Relaxed surfaces of GaSiSe (R-3m)

Miller indices refer to the conventional cell with roughly a = 3.8 Å, c = 33.3 Å. A slab's termination, or an adsorbate's site, needn't be the most stable one. Unless it was free, the lattice is the bulk crystal's, which may come from another functional.

A (0001) slab (2 Ga, 2 Se and 2 Si atoms), relaxed in r2SCAN+rVV10:
6
Lattice="3.8011 0 0 -1.9006 3.2919 0 0 0 21.7686" pbc="T T F"
Se 0 0 6.973
Ga 1.901 1.097 8.101
Si 1.901 1.097 10.491
Si 0 2.195 11.277
Ga 0 2.195 13.668
Se 0 0 14.795
